Hexagonal BaTaAs2 from first principles

BaTaAs2 was built from BaHfAs2 (P63/mmc; itself a constructed crystal) by replacing Hf by Ta.

r2SCAN: meta-GGA DFT (VASP), gave the structure
HSE06: hybrid DFT (VASP), at the r2SCAN geometry
PBEsol: plane-wave DFT (GPAW), relaxed for itself
RPA@r2SCAN: random-phase approximation (VASP), at the r2SCAN geometry

Computing times, on virtual CPUs of a shared AMD EPYC server
Method | k-points | One run
r2SCAN (VASP) | 11×11×3 | not given
r2SCAN (GPAW) | 11×11×3 | 2.8 min on 6 CPUs
PBEsol (GPAW) | 11×11×3 | 3.9 min on 2 CPUs
SCAN (GPAW) | 11×11×3 | 3.5 min on 2 CPUs
HSE06 (VASP) | 10×10×2 | not given
RPA@r2SCAN (VASP) | n/a | not given
One run is the wall time to compute the 8-atom cell from scratch, at fixed geometry with those k-points, plus any analysis of its bands, orbitals and charges, which differs between methods. HSE06 (VASP) takes its exact exchange from every second k-point along each axis. The RPA's time for a cell covers about twenty starts of its program, on the primitive cell and several k-meshes, which count as one run.

The RPA's numerical error is about 5 meV per atom in a crystal with a clear gap and 15 in one without, or at times three times that, so it doesn't resolve smaller differences. HSE06 tends to make a metal's bands too wide and its moments too large, so a GGA is often nearer to measurement. The density of states is a broadened average over interpolated bands, and can be 20% or more from the value at the Fermi level itself.

Hexagonal, P63/mmc (No. 194), with a = 3.899 Å, c = 14.807 Å
As 4f (2/3, 1/3, 0.0970)
Ba 2c (1/3, 2/3, 1/4)
Ta 2a (0, 0, 0)

Method | Formation energy (eV/atom) | Volume per atom (Å³) | Density of states at E_F (states/eV per atom)
r2SCAN | −0.811 | 24.36 | 0.54
HSE06 | n/a | n/a | 0.44
PBEsol | −0.658 | 23.66 | 0.55
RPA@r2SCAN | −0.737 | n/a | n/a

It has no band gap in r2SCAN, and the states at the Fermi level are mainly Ta d. It has none in HSE06 either. VdW-DF2 in the program VASP disagrees on the volume per atom, giving 26.97 Å³.

At 0 K, the machine-learned potential SevenNet-l3i5 finds it unstable, with imaginary vibration in a supercell of 32 atoms (down to 52i cm⁻¹).